Relaxed structures: P-3m1 ZrS2(0001) on Ia-3 Gd2O3(110)

15 cells of ZrS2(0001) on 2 of Gd2O3(110), with [4-510] along [1-1-1]; the film is strained by −2.9% and −4.8% in the plane and +4.1% along its normal. The learned potential PET-MAD placed the film on the substrate, for up to three pairs of terminations. DFT then relaxed up to 6 Å on each side of the interface, with the rest of the substrate held and the rest of the film rigid, and the same atoms of each slab alone.

The interface (80 Gd, 120 O, 120 S and 60 Zr atoms), relaxed in r2SCAN+rVV10:
380
Lattice="9.281 0 0 3.0936 17.5004 0 0 0 53.76" pbc="T T F"
O 0.875 4.303 6.504
O 7.063 13.053 6.504
O 3.855 2.333 6.569
O 10.042 11.083 6.569
Gd 4.344 0.209 6.703
O 6.716 5.975 6.735
Gd 10.531 8.959 6.703
O 3.622 14.725 6.735
O 2.48 7.079 6.783
O 8.668 15.829 6.783
Gd 1.564 2.264 6.878
Gd 4.66 6.597 6.893
Gd 7.751 11.014 6.878
Gd 10.847 15.347 6.893
Gd 8.044 4.229 7.039
Gd 4.95 12.979 7.039
O 2.286 0.023 7.104
O 8.636 2.017 7.075
O 8.473 8.773 7.104
O 5.543 10.767 7.075
Gd 1.751 5.41 8.197
Gd 7.938 14.16 8.197
O 5.312 7.934 8.411
O 11.499 16.684 8.411
O 5.322 0.85 8.486
O 4.087 5.288 8.474
Gd 7.532 7.345 8.487
O 2.228 9.601 8.486
O 10.274 14.038 8.474
Gd 4.438 16.096 8.487
Gd 4.469 3.035 8.579
Gd 10.656 11.785 8.579
O 6.683 3.417 8.709
O 8.815 5.474 8.722
O 3.59 12.168 8.709
O 5.721 14.224 8.722
Gd 7.563 1.28 8.809
O 2.132 3.162 8.778
Gd 4.469 10.03 8.809
O 8.32 11.912 8.778
O 8.542 8.64 10.122
O 5.448 17.39 10.122
O 2.097 6.539 10.202
Gd 4.433 6.729 10.247
O 8.285 15.289 10.202
Gd 10.62 15.48 10.247
O 8.81 2.337 10.379
O 5.716 11.087 10.379
Gd 4.632 0 10.472
Gd 7.743 4.38 10.461
O 6.663 6.421 10.521
Gd 10.819 8.751 10.472
Gd 4.649 13.13 10.461
O 3.569 15.171 10.521
Gd 1.75 2.035 10.687
O 4.095 2.215 10.696
Gd 7.938 10.786 10.687
O 10.282 10.966 10.696
O 6.93 0.077 10.779
O 3.837 8.827 10.779
O 6.676 3.268 12.132
O 4.104 5.64 12.145
Gd 7.928 7.519 12.061
O 3.582 12.018 12.132
O 10.291 14.39 12.145
Gd 4.835 16.269 12.061
O 8.792 5.319 12.227
O 5.699 14.069 12.227
Gd 7.928 1.368 12.298
Gd 1.741 5.743 12.298
Gd 4.835 10.118 12.298
Gd 7.928 14.493 12.298
O 2.083 3.5 12.37
O 8.271 12.25 12.37
O 0.856 0.821 12.464
Gd 4.447 3.418 12.536
O 10.137 7.937 12.452
O 7.043 9.571 12.464
Gd 10.634 12.169 12.536
O 7.043 16.687 12.452
O 3.95 8.743 13.873
O 10.137 17.493 13.873
Gd 7.54 4.512 13.955
O 6.926 6.802 13.968
Gd 4.447 13.262 13.955
O 3.833 15.552 13.968
O 3.833 1.873 14.098
O 10.02 10.623 14.098
Gd 1.547 2.188 14.193
Gd 4.641 6.563 14.193
Gd 7.734 10.938 14.193
Gd 10.828 15.313 14.193
O 8.542 2.502 14.287
O 5.448 11.252 14.287
O 2.355 6.324 14.418
Gd 1.741 8.613 14.43
O 8.542 15.074 14.418
Gd 7.928 17.363 14.43
O 5.331 4.383 14.512
O 11.519 13.133 14.512
Gd 7.928 0.957 15.85
Gd 4.835 9.707 15.85
O 2.238 3.554 15.921
O 8.425 5.189 15.934
O 8.425 12.304 15.921
O 5.331 13.939 15.934
O 1.01 0.875 16.016
O 7.197 9.626 16.016
Gd 4.447 3.007 16.087
Gd 7.54 7.382 16.087
Gd 10.634 11.757 16.087
Gd 4.447 16.132 16.087
O 5.177 7.485 16.241
O 9.77 7.807 16.159
O 11.364 16.235 16.241
O 6.676 16.557 16.159
O 5.699 1.107 16.253
Gd 1.353 5.606 16.325
O 2.605 9.857 16.253
Gd 7.54 14.356 16.325
Gd 1.353 2.325 17.744
O 5.448 4.3 17.662
Gd 7.54 11.075 17.744
O 2.355 13.05 17.662
O 8.271 2.14 17.757
O 5.177 10.891 17.757
O 2.605 6.7 17.887
O 8.792 15.45 17.887
Gd 4.641 0 17.982
Gd 7.734 4.375 17.982
Gd 1.547 8.75 17.982
Gd 4.641 13.125 17.982
O 3.582 2.05 18.076
O 9.77 10.8 18.076
Gd 4.835 6.426 18.219
O 7.197 6.61 18.207
Gd 11.022 15.176 18.219
O 4.104 15.36 18.207
O 10.02 4.45 18.301
O 6.926 13.201 18.301
Gd 4.847 3.163 19.635
Gd 11.035 11.909 19.63
O 1.009 1.253 19.716
O 9.755 7.636 19.697
O 7.195 9.997 19.72
O 6.657 16.384 19.689
O 5.704 0.943 19.797
O 2.612 9.69 19.791
Gd 7.922 1.379 19.861
Gd 1.761 5.739 19.864
O 5.186 7.886 19.929
Gd 4.829 10.127 19.869
Gd 7.943 14.489 19.863
O 11.365 16.637 19.924
O 7.063 3.597 20.045
O 3.961 5.212 20.028
O 3.969 12.339 20.045
O 10.143 13.954 20.025
Gd 7.518 7.79 20.092
Gd 4.419 16.546 20.076
Gd 4.441 0.102 21.51
O 3.802 2.387 21.482
O 0.912 4.341 21.474
Gd 10.642 8.854 21.514
O 9.993 11.134 21.482
O 7.091 13.088 21.47
O 6.921 6.291 21.727
O 3.812 15.023 21.688
Gd 1.534 2.164 21.786
Gd 4.601 6.604 21.846
O 2.331 6.859 21.842
Gd 7.721 10.908 21.793
Gd 10.776 15.339 21.837
O 8.513 15.606 21.838
O 8.531 1.961 21.977
O 5.427 10.714 22.001
Gd 7.929 4.268 22.082
O 8.428 8.731 22.148
Gd 4.838 13.016 22.079
O 5.324 17.487 22.119
O 4.044 5.11 23.341
Gd 1.77 5.227 23.35
O 5.367 0.824 23.405
O 5.41 8.047 23.436
O 2.337 9.599 23.378
O 10.223 13.86 23.363
Gd 7.94 13.972 23.352
O 11.578 16.775 23.425
Gd 4.423 2.979 23.531
Gd 10.598 11.723 23.527
Gd 4.411 16.12 23.503
O 6.663 3.333 23.601
Gd 7.522 7.374 23.557
Gd 7.424 1.216 23.721
O 8.889 5.673 23.718
O 8.309 11.79 23.749
O 3.577 12.103 23.653
O 5.777 14.429 23.687
O 2.128 3.033 23.781
Gd 4.384 9.98 23.791
S 2.612 5.436 26.35
S 5.895 6.595 26.32
S 9.224 7.787 26.308
S 6.534 10.115 26.296
S 2.001 1.902 26.434
S 5.327 3.074 26.433
S 8.577 4.226 26.377
S 3.209 8.952 26.371
S 9.83 11.292 26.39
S 3.834 12.458 26.369
S 7.154 13.645 26.391
S 10.458 14.796 26.411
S 7.793 17.107 26.439
S 8.014 0.77 26.503
S 4.48 15.978 26.465
Zr 7.909 6.189 27.807
Zr 5.237 8.536 27.848
Zr 5.831 12.064 27.84
Zr 3.982 1.536 27.945
Zr 1.293 3.864 27.858
Zr 4.596 5.042 27.872
Zr 1.911 7.379 27.871
Zr 8.522 9.722 27.866
Zr 2.571 10.897 27.911
Zr 9.153 13.218 27.907
Zr 3.157 14.359 27.909
Zr 0.725 0.394 28.04
Zr 7.292 2.729 28.002
Zr 6.489 15.54 27.958
Zr 9.769 16.688 27.974
S 7.228 8.135 29.335
S 3.3 3.513 29.395
S 6.595 4.701 29.392
S 9.889 5.829 29.353
S 3.921 6.987 29.351
S 10.512 9.302 29.368
S 4.577 10.46 29.368
S 7.831 11.623 29.366
S 11.139 12.802 29.42
S 5.176 13.956 29.404
S 5.994 1.141 29.464
S 9.304 2.349 29.467
S 8.476 15.12 29.454
S 11.782 16.286 29.463
S 5.82 17.461 29.487
S 7.995 0.746 32.349
S 2.014 1.913 32.349
S 5.314 3.08 32.349
S 8.614 4.246 32.349
S 2.633 5.413 32.349
S 5.933 6.58 32.349
S 9.233 7.747 32.349
S 3.252 8.913 32.349
S 6.551 10.08 32.349
S 9.851 11.246 32.349
S 3.87 12.413 32.349
S 7.17 13.58 32.349
S 10.47 14.747 32.349
S 4.489 15.913 32.349
S 7.789 17.08 32.349
Zr 0.711 0.349 33.856
Zr 4.011 1.515 33.856
Zr 7.311 2.682 33.856
Zr 1.33 3.849 33.856
Zr 4.629 5.015 33.856
Zr 7.929 6.182 33.856
Zr 1.948 7.349 33.856
Zr 5.248 8.515 33.856
Zr 8.548 9.682 33.856
Zr 2.567 10.849 33.856
Zr 5.867 12.015 33.856
Zr 9.167 13.182 33.856
Zr 3.186 14.349 33.856
Zr 6.486 15.516 33.856
Zr 9.786 16.682 33.856
S 6.005 1.117 35.364
S 9.305 2.283 35.364
S 3.324 3.45 35.364
S 6.624 4.617 35.364
S 9.924 5.783 35.364
S 3.943 6.95 35.364
S 7.242 8.117 35.364
S 10.542 9.284 35.364
S 4.561 10.45 35.364
S 7.861 11.617 35.364
S 11.161 12.784 35.364
S 5.18 13.95 35.364
S 8.48 15.117 35.364
S 11.78 16.284 35.364
S 5.799 17.45 35.364
S 7.995 0.746 38.444
S 2.014 1.913 38.444
S 5.314 3.08 38.444
S 8.614 4.246 38.444
S 2.633 5.413 38.444
S 5.933 6.58 38.444
S 9.233 7.747 38.444
S 3.252 8.913 38.444
S 6.551 10.08 38.444
S 9.851 11.246 38.444
S 3.87 12.413 38.444
S 7.17 13.58 38.444
S 10.47 14.747 38.444
S 4.489 15.913 38.444
S 7.789 17.08 38.444
Zr 0.711 0.349 39.951
Zr 4.011 1.515 39.951
Zr 7.311 2.682 39.951
Zr 1.33 3.849 39.951
Zr 4.629 5.015 39.951
Zr 7.929 6.182 39.951
Zr 1.948 7.349 39.951
Zr 5.248 8.515 39.951
Zr 8.548 9.682 39.951
Zr 2.567 10.849 39.951
Zr 5.867 12.015 39.951
Zr 9.167 13.182 39.951
Zr 3.186 14.349 39.951
Zr 6.486 15.516 39.951
Zr 9.786 16.682 39.951
S 6.005 1.117 41.458
S 9.305 2.283 41.458
S 3.324 3.45 41.458
S 6.624 4.617 41.458
S 9.924 5.783 41.458
S 3.943 6.95 41.458
S 7.242 8.117 41.458
S 10.542 9.284 41.458
S 4.561 10.45 41.458
S 7.861 11.617 41.458
S 11.161 12.784 41.458
S 5.18 13.95 41.458
S 8.48 15.117 41.458
S 11.78 16.284 41.458
S 5.799 17.45 41.458
S 8.014 0.719 44.372
S 2.033 1.885 44.372
S 5.333 3.052 44.372
S 8.633 4.219 44.372
S 2.652 5.385 44.372
S 5.952 6.552 44.372
S 9.252 7.719 44.372
S 3.271 8.886 44.372
S 6.57 10.052 44.372
S 9.87 11.219 44.372
S 3.889 12.386 44.372
S 7.189 13.552 44.372
S 10.489 14.719 44.372
S 4.508 15.886 44.372
S 7.808 17.052 44.372
Zr 0.727 0.315 45.87
Zr 4.027 1.482 45.87
Zr 7.327 2.649 45.87
Zr 1.346 3.815 45.87
Zr 4.646 4.982 45.87
Zr 7.946 6.149 45.87
Zr 1.965 7.315 45.87
Zr 5.265 8.482 45.87
Zr 8.565 9.649 45.87
Zr 2.584 10.816 45.87
Zr 5.884 11.982 45.87
Zr 9.184 13.149 45.87
Zr 3.202 14.316 45.87
Zr 6.502 15.482 45.87
Zr 9.802 16.649 45.87
S 6.024 1.087 47.378
S 9.323 2.254 47.378
S 3.342 3.421 47.378
S 6.642 4.587 47.378
S 9.942 5.754 47.378
S 3.961 6.921 47.378
S 7.261 8.088 47.378
S 10.561 9.254 47.378
S 4.58 10.421 47.378
S 7.88 11.588 47.378
S 11.18 12.754 47.378
S 5.199 13.921 47.378
S 8.498 15.088 47.378
S 11.798 16.254 47.378
S 5.817 17.421 47.378

The strained slab of P-3m1 ZrS2(0001) alone (120 S and 60 Zr atoms), relaxed in r2SCAN+rVV10:
180
Lattice="9.281 0 0 3.0936 17.5004 0 0 0 34.56" pbc="T T F"
S 7.976 0.788 6.788
S 1.995 1.955 6.788
S 5.294 3.122 6.788
S 8.594 4.288 6.788
S 2.614 5.455 6.789
S 5.913 6.622 6.788
S 9.213 7.788 6.788
S 3.232 8.955 6.789
S 6.532 10.122 6.788
S 9.832 11.288 6.789
S 3.851 12.455 6.789
S 7.151 13.622 6.789
S 10.451 14.789 6.789
S 4.47 15.955 6.788
S 7.769 17.122 6.788
Zr 0.692 0.387 8.293
Zr 3.992 1.554 8.293
Zr 7.292 2.72 8.293
Zr 1.311 3.887 8.293
Zr 4.611 5.054 8.294
Zr 7.911 6.221 8.294
Zr 1.93 7.387 8.294
Zr 5.23 8.554 8.293
Zr 8.53 9.721 8.293
Zr 2.548 10.887 8.295
Zr 5.848 12.054 8.294
Zr 9.148 13.22 8.293
Zr 3.167 14.387 8.293
Zr 6.467 15.554 8.293
Zr 9.767 16.721 8.294
S 5.989 1.156 9.798
S 9.288 2.323 9.798
S 3.307 3.49 9.798
S 6.607 4.656 9.798
S 9.907 5.823 9.798
S 3.926 6.99 9.798
S 7.226 8.157 9.798
S 10.526 9.323 9.799
S 4.545 10.489 9.799
S 7.845 11.656 9.798
S 11.145 12.823 9.799
S 5.163 13.99 9.798
S 8.463 15.156 9.798
S 11.763 16.323 9.798
S 5.782 17.49 9.798
S 7.992 0.753 12.732
S 2.011 1.92 12.732
S 5.311 3.086 12.732
S 8.611 4.253 12.732
S 2.63 5.42 12.732
S 5.929 6.587 12.732
S 9.229 7.753 12.732
S 3.248 8.92 12.732
S 6.548 10.087 12.732
S 9.848 11.253 12.732
S 3.867 12.42 12.732
S 7.167 13.587 12.732
S 10.467 14.753 12.732
S 4.486 15.92 12.732
S 7.786 17.087 12.732
Zr 0.707 0.355 14.239
Zr 4.007 1.522 14.239
Zr 7.307 2.689 14.239
Zr 1.326 3.855 14.239
Zr 4.626 5.022 14.239
Zr 7.926 6.189 14.239
Zr 1.945 7.355 14.239
Zr 5.245 8.522 14.239
Zr 8.545 9.689 14.239
Zr 2.564 10.855 14.239
Zr 5.864 12.022 14.239
Zr 9.163 13.189 14.239
Zr 3.182 14.356 14.239
Zr 6.482 15.522 14.239
Zr 9.782 16.689 14.239
S 6.002 1.123 15.746
S 9.302 2.29 15.746
S 3.32 3.457 15.746
S 6.62 4.623 15.746
S 9.92 5.79 15.746
S 3.939 6.957 15.746
S 7.239 8.123 15.746
S 10.539 9.29 15.746
S 4.558 10.457 15.746
S 7.858 11.624 15.746
S 11.158 12.79 15.746
S 5.177 13.957 15.746
S 8.477 15.124 15.746
S 11.776 16.29 15.746
S 5.795 17.457 15.746
S 7.992 0.753 18.827
S 2.011 1.92 18.827
S 5.311 3.086 18.827
S 8.611 4.253 18.827
S 2.63 5.42 18.827
S 5.929 6.587 18.827
S 9.229 7.753 18.827
S 3.248 8.92 18.827
S 6.548 10.087 18.827
S 9.848 11.253 18.827
S 3.867 12.42 18.827
S 7.167 13.587 18.827
S 10.467 14.753 18.827
S 4.486 15.92 18.827
S 7.786 17.087 18.827
Zr 0.707 0.355 20.334
Zr 4.007 1.522 20.334
Zr 7.307 2.689 20.334
Zr 1.326 3.855 20.334
Zr 4.626 5.022 20.334
Zr 7.926 6.189 20.334
Zr 1.945 7.355 20.334
Zr 5.245 8.522 20.334
Zr 8.545 9.689 20.334
Zr 2.564 10.855 20.334
Zr 5.864 12.022 20.334
Zr 9.163 13.189 20.334
Zr 3.182 14.356 20.334
Zr 6.482 15.522 20.334
Zr 9.782 16.689 20.334
S 6.002 1.123 21.841
S 9.302 2.29 21.841
S 3.32 3.457 21.841
S 6.62 4.623 21.841
S 9.92 5.79 21.841
S 3.939 6.957 21.841
S 7.239 8.123 21.841
S 10.539 9.29 21.841
S 4.558 10.457 21.841
S 7.858 11.624 21.841
S 11.158 12.79 21.841
S 5.177 13.957 21.841
S 8.477 15.124 21.841
S 11.776 16.29 21.841
S 5.795 17.457 21.841
S 8.011 0.725 24.755
S 2.03 1.892 24.755
S 5.329 3.059 24.755
S 8.629 4.225 24.755
S 2.648 5.392 24.755
S 5.948 6.559 24.755
S 9.248 7.726 24.755
S 3.267 8.892 24.755
S 6.567 10.059 24.755
S 9.867 11.226 24.755
S 3.886 12.392 24.755
S 7.186 13.559 24.755
S 10.486 14.726 24.755
S 4.505 15.892 24.755
S 7.804 17.059 24.755
Zr 0.724 0.322 26.253
Zr 4.024 1.489 26.253
Zr 7.324 2.655 26.253
Zr 1.343 3.822 26.253
Zr 4.643 4.989 26.253
Zr 7.943 6.155 26.253
Zr 1.962 7.322 26.253
Zr 5.261 8.489 26.253
Zr 8.561 9.655 26.253
Zr 2.58 10.822 26.253
Zr 5.88 11.989 26.253
Zr 9.18 13.156 26.253
Zr 3.199 14.322 26.253
Zr 6.499 15.489 26.253
Zr 9.799 16.656 26.253
S 6.02 1.094 27.761
S 9.32 2.261 27.761
S 3.339 3.427 27.761
S 6.639 4.594 27.761
S 9.939 5.761 27.761
S 3.958 6.928 27.761
S 7.258 8.094 27.761
S 10.557 9.261 27.761
S 4.576 10.428 27.761
S 7.876 11.594 27.761
S 11.176 12.761 27.761
S 5.195 13.928 27.761
S 8.495 15.094 27.761
S 11.795 16.261 27.761
S 5.814 17.428 27.761

The interface (80 Gd, 120 O, 120 S and 60 Zr atoms), relaxed in r2SCAN+rVV10:
380
Lattice="9.281 0 0 3.0936 17.5004 0 0 0 53.76" pbc="T T F"
O 5.227 0.868 6.547
O 2.133 9.618 6.547
Gd 1.771 5.185 6.619
O 5.501 8.121 6.587
Gd 7.958 13.935 6.619
O 11.689 16.871 6.587
O 3.972 5.198 6.665
O 10.16 13.948 6.665
Gd 4.447 2.975 6.814
O 8.865 5.6 6.777
Gd 7.497 7.336 6.817
Gd 10.635 11.725 6.814
O 5.771 14.35 6.777
Gd 4.403 16.086 6.817
O 2.098 3.131 6.891
O 8.285 11.882 6.891
Gd 7.387 1.198 6.969
O 6.569 3.303 6.953
Gd 4.294 9.949 6.969
O 3.475 12.053 6.953
O 8.517 8.646 8.146
O 5.423 17.396 8.146
Gd 4.451 6.703 8.166
Gd 10.639 15.453 8.166
O 2.084 6.516 8.288
O 8.271 15.266 8.288
O 8.79 2.303 8.439
Gd 7.774 4.33 8.403
O 5.696 11.053 8.439
Gd 4.681 13.081 8.403
Gd 10.799 8.736 8.467
Gd 7.705 17.487 8.467
O 6.686 6.398 8.574
O 3.593 15.149 8.574
Gd 1.705 2.024 8.747
Gd 7.893 10.774 8.747
O 6.862 0.111 8.812
O 4.056 2.179 8.814
O 3.769 8.861 8.812
O 10.243 10.929 8.814
O 6.68 3.291 10.21
O 4.108 5.671 10.188
Gd 7.948 7.495 10.169
O 3.587 12.041 10.21
O 10.296 14.421 10.188
Gd 4.854 16.245 10.169
O 8.806 5.331 10.299
O 5.712 14.081 10.299
Gd 7.919 1.392 10.376
O 2.074 3.515 10.447
Gd 1.743 5.739 10.385
Gd 4.826 10.142 10.376
O 8.261 12.266 10.447
Gd 7.931 14.49 10.385
O 0.865 0.794 10.547
O 10.114 7.917 10.532
O 7.052 9.545 10.547
O 7.021 16.668 10.532
Gd 4.456 3.442 10.606
Gd 10.643 12.193 10.606
O 3.95 8.743 11.896
O 10.137 17.493 11.896
Gd 7.54 4.512 11.978
O 6.926 6.802 11.99
Gd 4.447 13.262 11.978
O 3.833 15.552 11.99
O 3.833 1.873 12.121
O 10.02 10.623 12.121
Gd 1.547 2.188 12.215
Gd 4.641 6.563 12.215
Gd 7.734 10.938 12.215
Gd 10.828 15.313 12.215
O 8.542 2.502 12.31
O 5.448 11.252 12.31
O 2.355 6.324 12.44
O 8.542 15.074 12.44
O 5.331 4.383 12.535
Gd 1.741 8.613 12.453
O 11.519 13.133 12.535
Gd 7.928 17.363 12.453
Gd 7.928 0.957 13.872
O 2.238 3.554 13.944
Gd 4.835 9.707 13.872
O 8.425 12.304 13.944
O 1.01 0.875 14.038
O 8.425 5.189 13.957
O 7.197 9.626 14.038
O 5.331 13.939 13.957
Gd 4.447 3.007 14.11
Gd 7.54 7.382 14.11
Gd 10.634 11.757 14.11
Gd 4.447 16.132 14.11
O 9.77 7.807 14.182
O 6.676 16.557 14.182
O 5.699 1.107 14.276
Gd 1.353 5.606 14.347
O 5.177 7.485 14.263
O 2.605 9.857 14.276
Gd 7.54 14.356 14.347
O 11.364 16.235 14.263
O 5.448 4.3 15.685
O 2.355 13.05 15.685
O 8.271 2.14 15.779
Gd 1.353 2.325 15.767
O 5.177 10.891 15.779
Gd 7.54 11.075 15.767
O 2.605 6.7 15.91
O 8.792 15.45 15.91
Gd 4.641 0 16.004
Gd 7.734 4.375 16.004
Gd 1.547 8.75 16.004
Gd 4.641 13.125 16.004
O 3.582 2.05 16.099
O 9.77 10.8 16.099
Gd 4.835 6.426 16.242
O 7.197 6.61 16.229
Gd 11.022 15.176 16.242
O 4.104 15.36 16.229
O 10.02 4.45 16.324
O 6.926 13.201 16.324
O 1.01 1.265 17.745
Gd 4.835 3.144 17.661
O 9.77 7.643 17.733
O 7.197 10.015 17.745
Gd 11.022 11.894 17.661
O 6.676 16.393 17.733
O 5.699 0.943 17.827
O 2.605 9.694 17.827
Gd 7.928 1.368 17.899
Gd 1.741 5.743 17.899
Gd 4.835 10.118 17.899
Gd 7.928 14.493 17.899
O 5.177 7.875 17.971
O 11.364 16.625 17.971
O 7.043 3.562 18.052
O 3.95 5.196 18.065
Gd 7.54 7.794 18.136
O 3.95 12.312 18.052
O 10.137 13.946 18.065
Gd 4.447 16.544 18.136
O 0.849 4.365 19.459
Gd 10.623 8.895 19.55
O 7.03 13.122 19.472
Gd 4.435 0.141 19.552
O 3.834 2.42 19.556
O 10.019 11.177 19.558
O 6.927 6.246 19.713
O 3.829 14.997 19.724
Gd 1.549 2.173 19.776
Gd 4.644 6.578 19.779
Gd 7.734 10.924 19.782
Gd 10.826 15.325 19.784
O 2.356 6.891 19.863
O 8.541 15.636 19.868
O 8.542 1.943 20.026
Gd 7.947 4.233 19.996
O 5.447 10.701 20.027
Gd 4.846 12.978 20.017
O 8.408 8.746 20.106
O 5.313 17.49 20.11
Gd 1.776 5.362 21.441
O 5.357 0.849 21.517
O 2.27 9.6 21.508
Gd 7.953 14.107 21.451
O 4.095 5.266 21.563
O 5.307 7.93 21.551
O 10.277 14.02 21.582
O 11.48 16.674 21.57
Gd 4.474 3.046 21.677
Gd 10.664 11.791 21.686
O 2.125 3.116 21.793
O 6.725 3.442 21.79
Gd 7.514 7.367 21.762
O 8.308 11.856 21.814
O 3.635 12.199 21.829
Gd 4.414 16.112 21.768
O 8.804 5.467 21.851
O 5.696 14.21 21.885
Gd 7.602 1.26 22.033
Gd 4.512 10.01 22.049
O 2.354 0.026 23.136
O 8.549 8.771 23.14
O 2.101 6.6 23.236
O 8.282 15.381 23.219
Gd 4.413 6.773 23.28
Gd 10.589 15.518 23.295
Gd 4.659 0.032 23.45
O 8.924 2.449 23.416
Gd 7.791 4.402 23.422
Gd 1.596 8.776 23.444
O 5.847 11.22 23.44
O 6.53 6.173 23.529
Gd 4.689 13.158 23.481
Gd 1.832 2.02 23.64
O 3.431 14.938 23.564
O 4.068 2.273 23.733
Gd 8.039 10.762 23.669
O 10.267 10.996 23.716
O 3.797 8.827 23.812
O 6.876 0.093 23.864
S 3.736 0.037 26.344
S 7.069 1.129 26.305
S 5.632 10.463 26.317
S 2.926 12.79 26.267
S 6.243 13.981 26.255
S 9.509 15.159 26.285
S 3.556 16.336 26.278
S 1.079 2.373 26.423
S 4.362 3.46 26.363
S 7.715 4.662 26.387
S 1.688 5.804 26.385
S 5.013 6.972 26.352
S 8.304 8.152 26.352
S 2.317 9.318 26.366
S 8.926 11.657 26.351
Zr 9.021 0.746 27.83
Zr 6.373 3.053 27.814
Zr 4.313 8.921 27.845
Zr 4.937 12.4 27.786
Zr 8.221 13.609 27.835
Zr 11.544 14.757 27.758
Zr 5.516 15.936 27.799
Zr 8.868 17.1 27.823
Zr 3.091 1.935 27.948
Zr 3.709 5.407 27.856
Zr 6.99 6.601 27.888
Zr 10.302 7.754 27.872
Zr 7.601 10.085 27.863
Zr 10.91 11.248 27.865
Zr 9.685 4.275 27.982
S 3.638 10.869 29.329
S 6.909 12.051 29.329
S 10.233 13.212 29.304
S 4.238 14.343 29.282
S 7.525 15.524 29.308
S 10.846 16.649 29.314
S 1.76 0.326 29.352
S 5.099 1.501 29.37
S 8.369 2.67 29.377
S 2.417 3.869 29.426
S 5.72 5.005 29.358
S 8.983 6.221 29.409
S 3.029 7.359 29.366
S 6.302 8.526 29.369
S 9.603 9.707 29.369
S 7.069 1.123 32.296
S 1.087 2.29 32.296
S 4.387 3.457 32.296
S 7.687 4.624 32.296
S 1.706 5.79 32.296
S 5.006 6.957 32.296
S 8.306 8.124 32.296
S 2.325 9.29 32.296
S 5.625 10.457 32.296
S 8.925 11.624 32.296
S 2.944 12.79 32.296
S 6.244 13.957 32.296
S 9.543 15.124 32.296
S 3.562 16.291 32.296
S 6.862 17.457 32.296
Zr 9.065 0.726 33.803
Zr 3.084 1.893 33.803
Zr 6.384 3.059 33.803
Zr 9.684 4.226 33.803
Zr 3.703 5.393 33.803
Zr 7.003 6.559 33.803
Zr 10.302 7.726 33.803
Zr 4.321 8.893 33.803
Zr 7.621 10.059 33.803
Zr 10.921 11.226 33.803
Zr 4.94 12.393 33.803
Zr 8.24 13.559 33.803
Zr 11.54 14.726 33.803
Zr 5.559 15.893 33.803
Zr 8.859 17.059 33.803
S 1.778 0.327 35.31
S 5.078 1.494 35.31
S 8.378 2.661 35.31
S 2.397 3.827 35.31
S 5.697 4.994 35.31
S 8.997 6.161 35.31
S 3.016 7.327 35.31
S 6.316 8.494 35.31
S 9.616 9.661 35.31
S 3.635 10.827 35.31
S 6.934 11.994 35.31
S 10.234 13.161 35.31
S 4.253 14.327 35.31
S 7.553 15.494 35.31
S 10.853 16.661 35.31
S 7.069 1.123 38.391
S 1.087 2.29 38.391
S 4.387 3.457 38.391
S 7.687 4.624 38.391
S 1.706 5.79 38.391
S 5.006 6.957 38.391
S 8.306 8.124 38.391
S 2.325 9.29 38.391
S 5.625 10.457 38.391
S 8.925 11.624 38.391
S 2.944 12.79 38.391
S 6.244 13.957 38.391
S 9.543 15.124 38.391
S 3.562 16.291 38.391
S 6.862 17.457 38.391
Zr 9.065 0.726 39.898
Zr 3.084 1.893 39.898
Zr 6.384 3.059 39.898
Zr 9.684 4.226 39.898
Zr 3.703 5.393 39.898
Zr 7.003 6.559 39.898
Zr 10.302 7.726 39.898
Zr 4.321 8.893 39.898
Zr 7.621 10.059 39.898
Zr 10.921 11.226 39.898
Zr 4.94 12.393 39.898
Zr 8.24 13.559 39.898
Zr 11.54 14.726 39.898
Zr 5.559 15.893 39.898
Zr 8.859 17.059 39.898
S 1.778 0.327 41.405
S 5.078 1.494 41.405
S 8.378 2.661 41.405
S 2.397 3.827 41.405
S 5.697 4.994 41.405
S 8.997 6.161 41.405
S 3.016 7.327 41.405
S 6.316 8.494 41.405
S 9.616 9.661 41.405
S 3.635 10.827 41.405
S 6.934 11.994 41.405
S 10.234 13.161 41.405
S 4.253 14.327 41.405
S 7.553 15.494 41.405
S 10.853 16.661 41.405
S 7.087 1.096 44.319
S 1.106 2.263 44.319
S 4.406 3.429 44.319
S 7.706 4.596 44.319
S 1.725 5.763 44.319
S 5.025 6.929 44.319
S 8.325 8.096 44.319
S 2.344 9.263 44.319
S 5.644 10.429 44.319
S 8.944 11.596 44.319
S 2.962 12.763 44.319
S 6.262 13.929 44.319
S 9.562 15.096 44.319
S 3.581 16.263 44.319
S 6.881 17.43 44.319
Zr 9.082 0.693 45.817
Zr 3.101 1.859 45.817
Zr 6.401 3.026 45.817
Zr 9.701 4.193 45.817
Zr 3.719 5.359 45.817
Zr 7.019 6.526 45.817
Zr 10.319 7.693 45.817
Zr 4.338 8.859 45.817
Zr 7.638 10.026 45.817
Zr 10.938 11.193 45.817
Zr 4.957 12.359 45.817
Zr 8.257 13.526 45.817
Zr 11.557 14.693 45.817
Zr 5.576 15.86 45.817
Zr 8.876 17.026 45.817
S 1.797 0.298 47.325
S 5.097 1.465 47.325
S 8.397 2.631 47.325
S 2.416 3.798 47.325
S 5.715 4.965 47.325
S 9.015 6.131 47.325
S 3.034 7.298 47.325
S 6.334 8.465 47.325
S 9.634 9.631 47.325
S 3.653 10.798 47.325
S 6.953 11.965 47.325
S 10.253 13.131 47.325
S 4.272 14.298 47.325
S 7.572 15.465 47.325
S 10.872 16.631 47.325
